Relaxed surfaces of TiNbN2 (P63/mmc)

Miller indices refer to the conventional cell with roughly a = 3.0 Å, c = 10.3 Å. A slab's termination, or an adsorbate's site, needn't be the most stable one. Unless it was free, the lattice is the bulk crystal's, which may come from another functional.

A (10-10) slab (20 N, 10 Nb and 10 Ti atoms), relaxed in PBEsol:
40
Lattice="2.9745 0 0 0 10.3204 0 0 0 28.5186" pbc="T T F"
Nb 1.487 2.58 7.617
N 0 1.21 8.265
N 0 3.95 8.265
Ti 1.487 0.072 9.224
Ti 1.487 5.088 9.224
N 0 6.36 9.909
N 0 9.12 9.909
Nb 0 2.58 10.041
Nb 1.487 7.74 10.716
N 1.487 1.22 10.857
N 1.487 3.94 10.857
Ti 0 5.186 11.706
Ti 0 10.295 11.706
N 1.487 6.405 12.518
N 1.487 9.076 12.518
Nb 1.487 2.58 12.602
Nb 0 7.74 13.343
N 0 1.24 13.428
N 0 3.92 13.428
Ti 1.487 0 14.259
Ti 1.487 5.16 14.259
N 0 6.401 15.09
N 0 9.08 15.09
Nb 0 2.58 15.176
Nb 1.487 7.74 15.917
N 1.487 1.245 16.001
N 1.487 3.916 16.001
Ti 0 0.026 16.813
Ti 0 5.134 16.813
N 1.487 6.38 17.662
N 1.487 9.1 17.662
Nb 1.487 2.58 17.803
Nb 0 7.74 18.477
N 0 1.2 18.61
N 0 3.96 18.61
Ti 1.487 5.233 19.294
Ti 1.487 10.248 19.294
N 0 6.37 20.253
N 0 9.11 20.253
Nb 1.487 7.74 20.902

A (10-11) slab (20 N, 10 Nb and 10 Ti atoms), relaxed in PBEsol with the first 16 atoms held:
40
Lattice="2.9745 0 0 1.4873 10.637 0 0 0 28.1999" pbc="T T F"
Nb 1.487 6.47 11.972
Ti 2.975 3.759 12.18
Nb 1.487 1.048 12.389
N 1.487 10.169 12.895
N 1.487 4.747 13.312
Ti 2.975 8.766 13.43
N 2.975 2.147 13.548
N 1.487 7.362 13.965
Nb 2.975 5.846 14.471
Ti 1.487 3.135 14.68
Nb 2.975 0.424 14.888
N 2.975 9.546 15.395
N 2.975 4.123 15.811
Ti 1.487 8.142 15.929
N 1.487 1.523 16.047
N 2.975 6.738 16.464
Nb 1.487 2.253 7.571
N 2.975 0.755 7.891
N 2.975 3.428 8.514
Ti 2.975 10.026 8.54
N 1.487 8.617 8.813
Ti 1.487 4.365 9.622
Nb 2.975 7.254 9.558
Nb 2.975 1.687 9.935
N 1.487 0.154 10.393
N 2.975 5.397 10.76
Ti 1.487 9.352 10.89
N 1.487 2.827 11.036
N 2.975 7.985 11.51
Nb 1.487 5.22 16.932
Ti 2.975 2.484 17.163
Nb 2.975 10.385 17.456
N 1.487 8.861 17.947
N 1.487 3.505 18.239
Ti 2.975 7.457 18.331
N 2.975 0.908 18.528
N 1.487 6.123 19.008
Nb 2.975 4.568 19.346
Ti 1.487 2.084 19.637
N 2.975 2.905 20.538

A (20-21) slab (36 N, 18 Nb and 18 Ti atoms), relaxed in PBEsol with the first 30 atoms held:
72
Lattice="2.9745 0 0 1.4873 20.8009 0 0 0 28.033" pbc="T T F"
N 2.975 16.159 11.696
N 1.487 10.932 11.909
Ti 2.975 4.482 11.97
N 2.975 18.833 12.03
N 1.487 13.607 12.243
Nb 1.487 1.816 12.502
Ti 2.975 9.603 12.609
Nb 1.487 17.39 12.715
N 1.487 5.599 12.975
N 2.975 0.372 13.188
Ti 2.975 14.723 13.248
N 1.487 8.273 13.308
N 2.975 3.047 13.521
Nb 1.487 12.057 13.78
Ti 2.975 19.844 13.887
Nb 2.975 6.83 13.993
N 1.487 15.84 14.253
Ti 1.487 4.163 14.526
N 2.975 10.613 14.466
N 1.487 18.514 14.586
N 2.975 13.288 14.799
Nb 2.975 1.497 15.058
Ti 1.487 9.284 15.165
Nb 2.975 17.071 15.272
N 2.975 5.28 15.531
N 1.487 0.053 15.744
Ti 1.487 14.404 15.804
N 2.975 7.954 15.864
N 1.487 2.728 16.077
Nb 2.975 11.738 16.337
Nb 1.487 2.424 7.591
N 2.975 0.976 8.063
N 2.975 3.702 8.406
Nb 1.487 12.663 8.856
Ti 2.975 20.491 8.868
N 2.975 11.214 9.34
N 1.487 19.116 9.313
Ti 1.487 4.72 9.503
N 2.975 13.947 9.652
Nb 2.975 2.119 9.99
Ti 1.487 9.962 10.161
Nb 2.975 17.841 10.216
N 2.975 5.893 10.354
N 1.487 0.665 10.626
N 2.975 8.621 10.701
Ti 1.487 15.003 10.654
N 1.487 3.371 10.965
Nb 2.975 12.376 11.265
Ti 1.487 20.111 11.282
Nb 1.487 7.154 11.353
Nb 1.487 6.511 16.51
Ti 1.487 19.555 16.453
N 2.975 15.512 16.803
N 1.487 10.249 17.041
Ti 2.975 3.818 17.067
N 2.975 18.213 17.141
N 1.487 12.986 17.381
Ti 2.975 8.911 17.626
Nb 1.487 1.153 17.693
Nb 1.487 16.755 17.782
N 1.487 4.97 18.016
Ti 2.975 14.145 18.256
N 1.487 20.505 18.365
N 1.487 7.668 18.461
N 2.975 2.431 18.619
Ti 2.975 19.15 18.898
Nb 2.975 6.163 18.986
N 1.487 15.161 19.361
Ti 1.487 3.731 19.576
N 1.487 17.893 19.711
Nb 2.975 16.447 20.174
N 2.975 4.656 20.37

A (10-13) slab (40 N, 20 Nb and 20 Ti atoms), relaxed in PBEsol:
80
Lattice="5.949 0 0 1.4873 12.8931 0 0 0 25.0899" pbc="T T F"
Ti 5.949 4.12 7.692
N 5.949 2.199 8.06
N 2.974 1.994 8.183
N 2.974 8.417 8.195
N 5.949 8.437 8.203
Nb 1.472 6.905 8.422
Nb 4.477 6.902 8.421
N 2.97 11.37 8.43
N 5.953 11.367 8.435
Ti 4.459 9.824 8.495
Ti 1.488 9.852 8.497
Nb 2.975 0.009 8.702
Nb 5.949 0.102 8.701
N 1.463 4.664 8.793
N 4.486 4.662 8.792
Ti 1.555 2.558 9.304
Ti 4.395 2.558 9.303
N 1.484 0.594 10.119
N 4.465 0.595 10.122
Nb 2.975 5.121 10.27
Nb 5.949 5.158 10.354
Ti 2.974 8.246 10.396
Ti 5.95 8.244 10.377
N 1.494 6.742 10.486
N 4.454 6.741 10.486
N 1.486 9.787 10.501
N 4.462 9.786 10.502
Nb 2.971 11.379 10.676
Nb 5.952 11.378 10.676
N 2.975 3.052 10.857
N 5.949 3.054 10.9
Ti 2.973 1.072 11.488
Ti 5.951 1.089 11.489
N 1.487 11.944 12.17
N 4.462 11.939 12.171
Nb 1.49 3.625 12.377
Nb 4.46 3.627 12.377
N 2.975 5.199 12.498
N 5.949 5.194 12.533
Ti 1.487 6.717 12.545
Ti 4.462 6.717 12.545
N 2.974 8.24 12.557
N 5.949 8.235 12.592
Nb 1.485 9.809 12.713
Nb 4.463 9.807 12.713
N 1.488 1.491 12.92
N 4.462 1.495 12.919
Ti 2.972 12.345 13.601
Ti 5.95 12.363 13.602
N 2.974 10.38 14.19
N 5.949 10.382 14.233
Nb 2.972 2.056 14.414
Nb 5.953 2.055 14.414
N 1.489 3.647 14.589
N 4.461 3.648 14.588
N 1.48 6.692 14.604
N 4.469 6.693 14.603
Ti 2.974 5.19 14.713
Ti 5.95 5.188 14.694
Nb 2.975 8.276 14.736
Nb 5.949 8.313 14.82
N 1.49 12.84 14.971
N 4.459 12.839 14.968
Ti 1.42 10.876 15.786
Ti 4.529 10.876 15.787
N 1.512 8.77 16.297
N 4.438 8.772 16.298
Nb 1.488 0.439 16.389
Nb 4.461 0.532 16.388
Ti 1.487 3.582 16.593
Ti 4.464 3.61 16.594
N 2.97 2.068 16.655
N 5.953 2.064 16.66
Nb 1.502 6.529 16.668
Nb 4.447 6.532 16.669
N 2.974 4.997 16.887
N 5.949 5.018 16.895
N 5.949 11.44 16.907
N 2.974 11.235 17.03
Ti 2.974 9.314 17.398
